Relaxed structures: Rb3CuI2

Biaxial strain was applied to Rb3CuI2 in the (001) plane. Positive strain is tensile. Indices refer to the conventional cell of the ordered crystal (Immm). The atoms and the rest of the lattice relaxed, so that the only stress is the imposed one.

Rb3CuI2 (Immm), relaxed in LDA+U (our DFT code):
{"group": "Immm", "cell": {"a": 4.924, "b": 7.024, "c": 14.866}, "sites": [["Cu", "2d", 0, 0.5, 0], ["I", "4j", 0, 0.5, 0.33], ["Rb", "2a", 0, 0, 0], ["Rb", "4i", 0, 0, 0.342]]}

Rb3CuI2 (Immm), relaxed in SG4 (VASP):
{"group": "Immm", "cell": {"a": 5.121, "b": 7.287, "c": 15.454}, "sites": [["Cu", "2d", 0, 0.5, 0], ["I", "4j", 0, 0.5, 0.332], ["Rb", "2a", 0, 0, 0], ["Rb", "4i", 0, 0, 0.3387]]}

Rb3CuI2 (Immm), relaxed in r2SCAN+D3(BJ)-ATM (our DFT code):
{"group": "Immm", "cell": {"a": 5.099, "b": 7.263, "c": 15.391}, "sites": [["Cu", "2d", 0, 0.5, 0], ["I", "4j", 0, 0.5, 0.3311], ["Rb", "2a", 0, 0, 0], ["Rb", "4i", 0, 0, 0.3402]]}

Rb3CuI2 (Immm), relaxed in LDA (CP2K):
{"group": "Immm", "cell": {"a": 4.936, "b": 7.047, "c": 14.937}, "sites": [["Cu", "2d", 0, 0.5, 0], ["I", "4j", 0, 0.5, 0.33], ["Rb", "2a", 0, 0, 0], ["Rb", "4i", 0, 0, 0.3419]]}

Rb3CuI2 (Immm), +0.5% biaxial strain in the (001) plane, relaxed in HSE06 (our DFT code):
{"group": "Immm", "cell": {"a": 5.244, "b": 7.443, "c": 15.656}, "sites": [["Cu", "2d", 0, 0.5, 0], ["I", "4j", 0, 0.5, 0.3327], ["Rb", "2a", 0, 0, 0], ["Rb", "4i", 0, 0, 0.3359]]}

Rb3CuI2 (Immm), +0.5% biaxial strain in the (001) plane, relaxed in PBEsol (VASP):
{"group": "Immm", "cell": {"a": 5.094, "b": 7.255, "c": 15.234}, "sites": [["Cu", "2d", 0, 0.5, 0], ["I", "4j", 0, 0.5, 0.3314], ["Rb", "2a", 0, 0, 0], ["Rb", "4i", 0, 0, 0.3397]]}

Rb3CuI2 (Immm), +0.5% biaxial strain in the (001) plane, relaxed in r2SCAN (our DFT code):
{"group": "Immm", "cell": {"a": 5.176, "b": 7.366, "c": 15.469}, "sites": [["Cu", "2d", 0, 0.5, 0], ["I", "4j", 0, 0.5, 0.3316], ["Rb", "2a", 0, 0, 0], ["Rb", "4i", 0, 0, 0.3392]]}

Rb3CuI2 (Immm), +0.5% biaxial strain in the (001) plane, relaxed in LDA+U (our DFT code):
{"group": "Immm", "cell": {"a": 4.948, "b": 7.06, "c": 14.804}, "sites": [["Cu", "2d", 0, 0.5, 0], ["I", "4j", 0, 0.5, 0.33], ["Rb", "2a", 0, 0, 0], ["Rb", "4i", 0, 0, 0.342]]}

Rb3CuI2 (Immm), +0.5% biaxial strain in the (001) plane, relaxed in SG4 (VASP):
{"group": "Immm", "cell": {"a": 5.146, "b": 7.323, "c": 15.393}, "sites": [["Cu", "2d", 0, 0.5, 0], ["I", "4j", 0, 0.5, 0.332], ["Rb", "2a", 0, 0, 0], ["Rb", "4i", 0, 0, 0.3386]]}

Rb3CuI2 (Immm), +0.5% biaxial strain in the (001) plane, relaxed in r2SCAN+D3(BJ)-ATM (our DFT code):
{"group": "Immm", "cell": {"a": 5.124, "b": 7.3, "c": 15.331}, "sites": [["Cu", "2d", 0, 0.5, 0], ["I", "4j", 0, 0.5, 0.3311], ["Rb", "2a", 0, 0, 0], ["Rb", "4i", 0, 0, 0.3402]]}

Rb3CuI2 (Immm), +1% biaxial strain in the (001) plane, relaxed in HSE06 (our DFT code):
{"group": "Immm", "cell": {"a": 5.27, "b": 7.48, "c": 15.596}, "sites": [["Cu", "2d", 0, 0.5, 0], ["I", "4j", 0, 0.5, 0.3327], ["Rb", "2a", 0, 0, 0], ["Rb", "4i", 0, 0, 0.3358]]}

Rb3CuI2 (Immm), +1% biaxial strain in the (001) plane, relaxed in PBEsol (VASP):
{"group": "Immm", "cell": {"a": 5.12, "b": 7.291, "c": 15.172}, "sites": [["Cu", "2d", 0, 0.5, 0], ["I", "4j", 0, 0.5, 0.3314], ["Rb", "2a", 0, 0, 0], ["Rb", "4i", 0, 0, 0.3396]]}

Rb3CuI2 (Immm), +1% biaxial strain in the (001) plane, relaxed in r2SCAN (our DFT code):
{"group": "Immm", "cell": {"a": 5.201, "b": 7.403, "c": 15.41}, "sites": [["Cu", "2d", 0, 0.5, 0], ["I", "4j", 0, 0.5, 0.3316], ["Rb", "2a", 0, 0, 0], ["Rb", "4i", 0, 0, 0.3391]]}

Rb3CuI2 (Immm), +1% biaxial strain in the (001) plane, relaxed in LDA+U (our DFT code):
{"group": "Immm", "cell": {"a": 4.973, "b": 7.095, "c": 14.741}, "sites": [["Cu", "2d", 0, 0.5, 0], ["I", "4j", 0, 0.5, 0.3301], ["Rb", "2a", 0, 0, 0], ["Rb", "4i", 0, 0, 0.3419]]}

Rb3CuI2 (Immm), +1% biaxial strain in the (001) plane, relaxed in SG4 (VASP):
{"group": "Immm", "cell": {"a": 5.172, "b": 7.36, "c": 15.333}, "sites": [["Cu", "2d", 0, 0.5, 0], ["I", "4j", 0, 0.5, 0.332], ["Rb", "2a", 0, 0, 0], ["Rb", "4i", 0, 0, 0.3385]]}

Rb3CuI2 (Immm), +1% biaxial strain in the (001) plane, relaxed in r2SCAN+D3(BJ)-ATM (our DFT code):
{"group": "Immm", "cell": {"a": 5.149, "b": 7.336, "c": 15.27}, "sites": [["Cu", "2d", 0, 0.5, 0], ["I", "4j", 0, 0.5, 0.3311], ["Rb", "2a", 0, 0, 0], ["Rb", "4i", 0, 0, 0.3401]]}

Rb3CuI2 (Immm), +1.5% biaxial strain in the (001) plane, relaxed in HSE06 (our DFT code):
{"group": "Immm", "cell": {"a": 5.296, "b": 7.517, "c": 15.537}, "sites": [["Cu", "2d", 0, 0.5, 0], ["I", "4j", 0, 0.5, 0.3327], ["Rb", "2a", 0, 0, 0], ["Rb", "4i", 0, 0, 0.3357]]}

Rb3CuI2 (Immm), +1.5% biaxial strain in the (001) plane, relaxed in PBEsol (VASP):
{"group": "Immm", "cell": {"a": 5.145, "b": 7.327, "c": 15.109}, "sites": [["Cu", "2d", 0, 0.5, 0], ["I", "4j", 0, 0.5, 0.3314], ["Rb", "2a", 0, 0, 0], ["Rb", "4i", 0, 0, 0.3395]]}

Rb3CuI2 (Immm), +1.5% biaxial strain in the (001) plane, relaxed in r2SCAN (our DFT code):
{"group": "Immm", "cell": {"a": 5.227, "b": 7.44, "c": 15.351}, "sites": [["Cu", "2d", 0, 0.5, 0], ["I", "4j", 0, 0.5, 0.3316], ["Rb", "2a", 0, 0, 0], ["Rb", "4i", 0, 0, 0.339]]}

Rb3CuI2 (Immm), +1.5% biaxial strain in the (001) plane, relaxed in LDA+U (our DFT code):
{"group": "Immm", "cell": {"a": 4.998, "b": 7.13, "c": 14.678}, "sites": [["Cu", "2d", 0, 0.5, 0], ["I", "4j", 0, 0.5, 0.3301], ["Rb", "2a", 0, 0, 0], ["Rb", "4i", 0, 0, 0.3418]]}

Rb3CuI2 (Immm), +1.5% biaxial strain in the (001) plane, relaxed in SG4 (VASP):
{"group": "Immm", "cell": {"a": 5.198, "b": 7.396, "c": 15.273}, "sites": [["Cu", "2d", 0, 0.5, 0], ["I", "4j", 0, 0.5, 0.332], ["Rb", "2a", 0, 0, 0], ["Rb", "4i", 0, 0, 0.3385]]}

Rb3CuI2 (Immm), +1.5% biaxial strain in the (001) plane, relaxed in r2SCAN+D3(BJ)-ATM (our DFT code):
{"group": "Immm", "cell": {"a": 5.175, "b": 7.372, "c": 15.21}, "sites": [["Cu", "2d", 0, 0.5, 0], ["I", "4j", 0, 0.5, 0.3311], ["Rb", "2a", 0, 0, 0], ["Rb", "4i", 0, 0, 0.34]]}

Rb3CuI2 (Immm), +1.5% biaxial strain in the (001) plane, relaxed in LDA (CP2K):
{"group": "Immm", "cell": {"a": 5.009, "b": 7.153, "c": 14.755}, "sites": [["Cu", "2d", 0, 0.5, 0], ["I", "4j", 0, 0.5, 0.3302], ["Rb", "2a", 0, 0, 0], ["Rb", "4i", 0, 0, 0.3416]]}

Rb3CuI2 (Immm), +1.5% biaxial strain in the (001) plane, other dimensions held, relaxed in HSE06 (our DFT code):
{"group": "Immm", "cell": {"a": 5.296, "b": 7.517, "c": 15.717}, "sites": [["Cu", "2d", 0, 0.5, 0], ["I", "4j", 0, 0.5, 0.3329], ["Rb", "2a", 0, 0, 0], ["Rb", "4i", 0, 0, 0.3353]]}

Rb3CuI2 (Immm), +1.5% biaxial strain in the (001) plane, other dimensions held, relaxed in PBEsol (VASP):
{"group": "Immm", "cell": {"a": 5.145, "b": 7.327, "c": 15.297}, "sites": [["Cu", "2d", 0, 0.5, 0], ["I", "4j", 0, 0.5, 0.3317], ["Rb", "2a", 0, 0, 0], ["Rb", "4i", 0, 0, 0.339]]}

Rb3CuI2 (Immm), +1.5% biaxial strain in the (001) plane, other dimensions held, relaxed in r2SCAN (our DFT code):
{"group": "Immm", "cell": {"a": 5.227, "b": 7.44, "c": 15.532}, "sites": [["Cu", "2d", 0, 0.5, 0], ["I", "4j", 0, 0.5, 0.3318], ["Rb", "2a", 0, 0, 0], ["Rb", "4i", 0, 0, 0.3385]]}

Rb3CuI2 (Immm), +1.5% biaxial strain in the (001) plane, other dimensions held, relaxed in LDA+U (our DFT code):
{"group": "Immm", "cell": {"a": 4.998, "b": 7.13, "c": 14.867}, "sites": [["Cu", "2d", 0, 0.5, 0], ["I", "4j", 0, 0.5, 0.3305], ["Rb", "2a", 0, 0, 0], ["Rb", "4i", 0, 0, 0.3411]]}

Rb3CuI2 (Immm), +1.5% biaxial strain in the (001) plane, other dimensions held, relaxed in SG4 (VASP):
{"group": "Immm", "cell": {"a": 5.198, "b": 7.396, "c": 15.453}, "sites": [["Cu", "2d", 0, 0.5, 0], ["I", "4j", 0, 0.5, 0.3323], ["Rb", "2a", 0, 0, 0], ["Rb", "4i", 0, 0, 0.338]]}

Rb3CuI2 (Immm), +1.5% biaxial strain in the (001) plane, other dimensions held, relaxed in r2SCAN+D3(BJ)-ATM (our DFT code):
{"group": "Immm", "cell": {"a": 5.175, "b": 7.372, "c": 15.389}, "sites": [["Cu", "2d", 0, 0.5, 0], ["I", "4j", 0, 0.5, 0.3314], ["Rb", "2a", 0, 0, 0], ["Rb", "4i", 0, 0, 0.3395]]}
